Crystal record: Rb2Ag2Ti2PN3 (Fmm2)

This crystal was built from RbCuTiN2 (P-4m2; itself a randomly generated crystal) by replacing 25% of the N by P in an ordered pattern, then replacing Cu by Ag.

PBEsol: plane-wave DFT (GPAW), gave the structure
r2SCAN0: hybrid DFT (VASP), at the PBEsol geometry
SCAN: meta-GGA DFT (VASP), at the PBEsol geometry

Computing times, on virtual CPUs of a shared server
Method | k-points | One run
PBEsol (GPAW) | 6×6×6 | 4.2 min on 8 CPUs
SCAN (VASP) | 6×6×6 | not given
r2SCAN0 (VASP) | 3×3×3 | not given
One run is the wall time to compute the 10-atom cell from scratch, at fixed geometry with those k-points, plus any analysis of its bands, orbitals and charges, which differs between methods.

A machine-learned potential finds that this structure, once disturbed, distorts and gains at least 223 meV per atom. The r2SCAN0 k-mesh misses a band edge, which was reached by a step of 0.19 eV along the PBEsol bands. The formation energy's elemental references include orthorhombic P.

The crystal is orthorhombic (Fmm2). Its primitive cell in fractional coordinates:
a, b, c = 5.429, 5.429, 7.893 Å; α, β, γ = 109.93°, 109.93°, 90.5°
P 0.8901 0.8901 0.2801
N 0.452 0.452 0.4039
N 0.5763 0.0763 0.6526
N 0.0763 0.5763 0.6526
Ti 0.289 0.7431 0.5321
Ti 0.7431 0.289 0.5321
Ag 0.2283 0.2283 0.4965
Ag 0.7682 0.7682 0.4965
Rb 0.0275 0.0275 0.9767
Rb 0.4492 0.4492 0.9767

Property | Method and value
Band gap (eV) | PBEsol gives 0.45, r2SCAN0 gives 1.89, SCAN gives 0.62
Formation energy (eV/atom) | PBEsol gives −0.334
Volume per atom (Å³) | PBEsol gives 20.36
Harmonic-mean electron mass (m_e) | PBEsol gives 0.507
Harmonic-mean hole mass (m_e) | PBEsol gives 0.99

In PBEsol the gap is indirect; the valence edge is mainly N p and Ag d; the conduction edge is mainly Ti d. The machine-learned potential SevenNet-0+D3(BJ) has no result, as it relaxes the crystal to another structure.